Relaxed structures: I4/mmm Sr2TiO4(001) on I-43m Li3NbO4(100)

5 cells of Sr2TiO4(001) on 1 of Li3NbO4(100), with [120] along [001]; the film is strained by −3.7% and −3.7% in the plane and +2.7% along its normal. The learned potential PET-MAD placed the film on the substrate, for up to three pairs of terminations. DFT then relaxed up to 6 Å on each side of the interface, with the rest of the substrate held and the rest of the film rigid, and the same atoms of each slab alone.

The interface (60 Li, 20 Nb, 140 O, 30 Sr and 15 Ti atoms), relaxed in r2SCAN+rVV10:
265
Lattice="8.3594 0 0 0 8.3594 0 0 0 51.84" pbc="T T F"
O 3.274 3.271 6.702
O 5.087 5.08 6.691
Li 3.192 0.909 6.789
Li 7.304 1.058 6.812
O 5.178 1.194 6.756
Li 0.918 3.193 6.792
O 7.164 3.179 6.757
O 1.199 5.178 6.759
Li 7.44 5.166 6.787
O 3.184 7.162 6.754
Li 1.058 7.301 6.816
Li 5.168 7.451 6.787
O 1.038 1.033 6.941
O 7.321 7.318 6.939
Nb 5.292 3.066 7.031
Nb 3.071 5.291 7.032
Nb 1.186 1.184 8.784
Nb 7.175 7.173 8.782
O 3.052 1.031 8.943
O 1.033 3.051 8.941
O 5.226 3.132 8.88
O 3.135 5.228 8.88
O 7.325 5.308 8.942
O 5.309 7.326 8.942
Li 5.063 0.999 8.963
O 7.407 0.953 9.01
Li 7.359 3.295 8.961
Li 1 5.065 8.96
O 0.954 7.404 9.01
Li 3.296 7.358 8.964
Li 3.157 3.155 9.13
Li 5.204 5.2 9.134
O 0.947 0.946 10.93
Li 5.197 3.16 10.895
Li 3.16 5.199 10.895
O 7.413 7.413 10.932
Li 3.287 1 10.982
O 5.316 1.031 11.007
O 7.328 3.043 11.006
Li 1.003 3.285 10.979
Li 7.357 5.072 10.982
O 1.031 5.316 11.008
O 3.044 7.327 11.008
Li 5.074 7.355 10.98
O 3.149 3.149 11.109
O 5.21 5.21 11.109
Nb 7.181 1.179 11.15
Nb 1.179 7.181 11.15
O 7.329 1.031 13.014
Nb 3.001 3.001 12.973
Nb 5.358 5.358 12.973
O 1.031 7.329 13.014
Li 5.191 0.886 13.141
O 3.149 1.137 13.121
O 1.137 3.149 13.121
Li 7.473 3.169 13.141
Li 0.886 5.191 13.141
O 7.222 5.21 13.121
O 5.21 7.222 13.121
Li 3.169 7.473 13.141
O 5.133 3.227 13.198
O 3.227 5.133 13.198
Li 1.011 1.011 13.265
Li 7.349 7.349 13.265
Li 7.349 1.011 15.037
Li 1.011 7.349 15.037
O 3.227 3.227 15.104
O 5.133 5.133 15.104
Li 3.169 0.886 15.162
O 5.21 1.137 15.182
O 7.222 3.149 15.182
Li 0.886 3.169 15.162
O 1.137 5.21 15.182
Li 7.473 5.191 15.162
O 3.149 7.222 15.182
Li 5.191 7.473 15.162
O 1.031 1.031 15.289
Nb 5.358 3.001 15.33
Nb 3.001 5.358 15.33
O 7.329 7.329 15.289
Nb 1.179 1.179 17.152
O 5.21 3.149 17.194
O 3.149 5.21 17.194
Nb 7.181 7.181 17.152
O 3.042 1.031 17.3
Li 5.066 1.011 17.32
O 1.031 3.042 17.3
Li 7.349 3.293 17.32
Li 1.011 5.066 17.32
O 7.329 5.317 17.3
Li 3.293 7.349 17.32
O 5.317 7.329 17.3
O 7.406 0.953 17.378
Li 3.169 3.169 17.445
Li 5.191 5.191 17.445
O 0.953 7.406 17.378
Li 5.191 3.169 19.217
Li 3.169 5.191 19.217
O 0.953 0.953 19.284
Li 3.293 1.011 19.342
Li 1.011 3.293 19.342
Li 7.349 5.066 19.342
Li 5.066 7.349 19.342
O 7.406 7.406 19.284
O 5.317 1.031 19.362
O 7.329 3.042 19.362
O 1.031 5.317 19.362
O 3.042 7.329 19.362
Nb 7.181 1.179 19.51
O 3.149 3.149 19.468
O 5.21 5.21 19.468
Nb 1.179 7.181 19.51
Nb 2.991 2.976 21.323
Nb 5.367 5.384 21.324
O 7.344 1.032 21.378
O 1.016 7.326 21.378
Li 5.202 0.868 21.502
O 3.148 1.121 21.478
O 1.138 3.133 21.487
O 5.142 3.232 21.527
Li 7.527 3.164 21.498
O 3.217 5.128 21.528
Li 0.834 5.197 21.5
O 7.221 5.228 21.487
O 5.212 7.239 21.477
Li 3.155 7.49 21.503
Li 1.007 0.97 21.704
Li 7.353 7.388 21.699
O 3.217 3.215 23.422
O 5.144 5.145 23.424
O 5.229 1.15 23.516
O 3.134 7.209 23.519
Li 3.105 0.861 23.555
Li 7.455 0.97 23.592
Li 0.941 3.009 23.59
Nb 5.435 3.009 23.584
O 7.299 3.148 23.554
O 1.062 5.212 23.556
Nb 2.925 5.35 23.588
Li 7.418 5.348 23.589
Li 0.904 7.388 23.599
Li 5.254 7.497 23.555
O 1.102 0.991 23.835
O 7.257 7.367 23.839
Li 3.198 3.109 25.327
Li 5.162 5.243 25.333
O 5.222 3.209 25.427
O 3.139 5.148 25.43
Li 5.097 1.116 25.475
Li 3.266 7.247 25.476
Li 7.443 3.258 25.553
Li 0.912 5.087 25.554
O 3.178 0.959 25.7
O 5.184 7.409 25.71
Nb 1.276 1.043 25.793
O 1.164 2.976 25.82
O 7.193 5.385 25.826
Nb 7.086 7.319 25.795
O 7.472 1.013 25.882
O 0.889 7.349 25.88
O 1.494 0.921 27.837
O 6.876 7.441 27.844
Sr 2.427 3.337 28.194
Sr 5.954 5.021 28.2
Sr 4.197 8.357 28.175
Sr 7.487 1.619 28.329
O 5.01 2.507 28.26
O 0.012 4.181 28.312
O 3.371 5.853 28.259
Sr 0.89 6.745 28.326
O 3.299 1.665 30.148
Ti 4.997 2.508 30.111
Ti 3.382 5.854 30.109
O 0.01 0.001 30.151
O 5.856 0.797 30.163
Ti 0.011 4.181 30.168
O 7.537 5.872 30.25
O 5.08 6.696 30.15
O 2.523 7.564 30.16
O 0.842 2.487 30.25
O 6.682 3.342 30.279
O 4.191 4.181 30.288
O 1.699 5.019 30.28
Ti 1.665 0.84 30.441
Ti 6.715 7.521 30.44
Sr 4.191 0 32.147
Sr 2.555 3.417 32.14
Sr 5.826 4.947 32.139
Sr 7.47 1.784 32.166
Sr 0.911 6.578 32.166
O 1.673 0.808 32.296
O 4.996 2.446 32.315
O 0.01 4.181 32.336
O 3.384 5.915 32.317
O 6.708 7.553 32.295
O 4.19 0 34.67
O 7.534 1.672 34.67
O 2.518 3.344 34.67
O 5.862 5.016 34.67
O 0.846 6.688 34.67
Sr 1.684 0.837 34.797
Sr 5.027 2.509 34.797
Sr 0.012 4.181 34.797
Sr 3.356 5.853 34.797
Sr 6.699 7.525 34.797
O 0.009 0 36.709
Ti 4.191 0.001 36.708
O 5.862 0.836 36.709
O 3.353 1.671 36.709
Ti 7.535 1.673 36.708
O 0.846 2.508 36.709
Ti 2.52 3.345 36.708
O 6.697 3.343 36.709
O 4.19 4.18 36.709
O 1.681 5.015 36.709
Ti 5.863 5.016 36.708
O 7.534 5.852 36.709
Ti 0.848 6.688 36.708
O 5.025 6.687 36.709
O 2.518 7.524 36.709
Sr 1.683 0.837 38.618
Sr 5.027 2.509 38.618
Sr 0.011 4.181 38.618
Sr 3.355 5.853 38.618
Sr 6.699 7.525 38.618
O 4.19 0.001 38.748
O 7.534 1.673 38.748
O 2.518 3.345 38.748
O 5.862 5.017 38.748
O 0.847 6.689 38.748
O 1.679 0.836 41.128
O 5.023 2.508 41.128
O 0.007 4.18 41.128
O 3.351 5.851 41.128
O 6.695 7.523 41.128
Sr 4.191 0.002 41.252
Sr 7.535 1.674 41.252
Sr 2.519 3.346 41.252
Sr 5.863 5.018 41.252
Sr 0.848 6.69 41.252
Ti 1.682 0.837 43.179
O 5.856 0.834 43.166
O 3.352 1.67 43.166
O 0.841 2.506 43.166
Ti 5.026 2.509 43.179
O 6.695 3.342 43.166
Ti 0.01 4.181 43.179
O 4.184 4.178 43.166
O 1.68 5.014 43.166
O 7.528 5.85 43.166
Ti 3.354 5.853 43.179
O 5.024 6.686 43.166
O 2.513 7.521 43.166
Ti 6.698 7.525 43.179
O 0.008 8.358 43.166
Sr 4.192 0.004 45.043
Sr 7.536 1.675 45.043
Sr 2.52 3.347 45.043
Sr 5.864 5.019 45.043
Sr 0.848 6.691 45.043
O 1.679 0.835 45.171
O 5.023 2.507 45.171
O 0.007 4.179 45.171
O 3.351 5.851 45.171
O 6.694 7.522 45.171

The strained slab of I4/mmm Sr2TiO4(001) alone (60 O, 30 Sr and 15 Ti atoms), relaxed in r2SCAN+rVV10:
105
Lattice="8.3594 0 0 0 8.3594 0 0 0 30.24" pbc="T T F"
O 1.683 0.836 6.657
O 5.027 2.508 6.657
O 0.011 4.18 6.657
O 3.355 5.852 6.657
O 6.699 7.524 6.657
Sr 4.193 0.003 6.786
Sr 7.537 1.675 6.786
Sr 2.521 3.347 6.786
Sr 5.865 5.019 6.786
Sr 0.849 6.691 6.786
Ti 1.685 0.838 8.65
O 5.862 0.835 8.662
O 3.356 1.671 8.663
O 0.846 2.507 8.662
Ti 5.028 2.51 8.65
O 6.699 3.343 8.663
Ti 0.013 4.181 8.65
O 4.19 4.179 8.662
O 1.684 5.015 8.663
Ti 3.356 5.853 8.65
O 7.534 5.851 8.662
O 5.028 6.687 8.663
O 2.518 7.523 8.662
Ti 6.7 7.525 8.65
O 0.012 8.358 8.663
Sr 4.193 0.002 10.575
Sr 7.537 1.674 10.575
Sr 2.521 3.346 10.575
Sr 5.865 5.018 10.575
Sr 0.849 6.69 10.575
O 1.683 0.837 10.7
O 5.027 2.509 10.7
O 0.011 4.181 10.7
O 3.355 5.852 10.7
O 6.699 7.524 10.7
O 4.193 0.001 13.082
O 7.536 1.673 13.082
O 2.521 3.345 13.082
O 5.864 5.017 13.082
O 0.849 6.689 13.082
Sr 1.686 0.838 13.209
Sr 5.03 2.51 13.209
Sr 0.014 4.182 13.209
Sr 3.358 5.854 13.209
Sr 6.702 7.526 13.209
O 0.012 0.001 15.12
Ti 4.194 0.002 15.119
O 5.865 0.837 15.12
O 3.355 1.672 15.12
Ti 7.538 1.674 15.119
O 0.849 2.509 15.12
Ti 2.522 3.345 15.119
O 6.699 3.344 15.12
O 4.193 4.181 15.12
O 1.683 5.016 15.12
Ti 5.866 5.017 15.119
O 7.537 5.853 15.12
Ti 0.85 6.689 15.119
O 5.027 6.688 15.12
O 2.521 7.525 15.12
Sr 1.686 0.838 17.03
Sr 5.03 2.51 17.03
Sr 0.014 4.182 17.03
Sr 3.358 5.854 17.03
Sr 6.702 7.526 17.03
O 4.193 0.002 17.16
O 7.537 1.674 17.16
O 2.521 3.346 17.16
O 5.865 5.018 17.16
O 0.849 6.69 17.16
O 1.682 0.837 19.539
O 5.026 2.509 19.539
O 0.01 4.18 19.539
O 3.354 5.852 19.539
O 6.697 7.524 19.539
Sr 4.194 0.003 19.664
Sr 7.538 1.675 19.664
Sr 2.522 3.347 19.664
Sr 5.866 5.019 19.664
Sr 0.85 6.691 19.664
O 0.01 -0.001 21.578
Ti 1.685 0.838 21.59
O 5.859 0.835 21.578
O 3.354 1.671 21.578
O 0.843 2.507 21.578
Ti 5.029 2.51 21.59
O 6.698 3.343 21.578
Ti 0.013 4.182 21.59
O 4.187 4.178 21.578
O 1.682 5.015 21.578
Ti 3.357 5.854 21.59
O 7.531 5.85 21.578
O 5.026 6.687 21.578
O 2.515 7.522 21.578
Ti 6.7 7.526 21.59
Sr 4.194 0.004 23.454
Sr 7.538 1.676 23.454
Sr 2.523 3.348 23.454
Sr 5.866 5.02 23.454
Sr 0.851 6.692 23.454
O 1.682 0.836 23.583
O 5.025 2.508 23.583
O 0.01 4.18 23.583
O 3.353 5.851 23.583
O 6.697 7.523 23.583
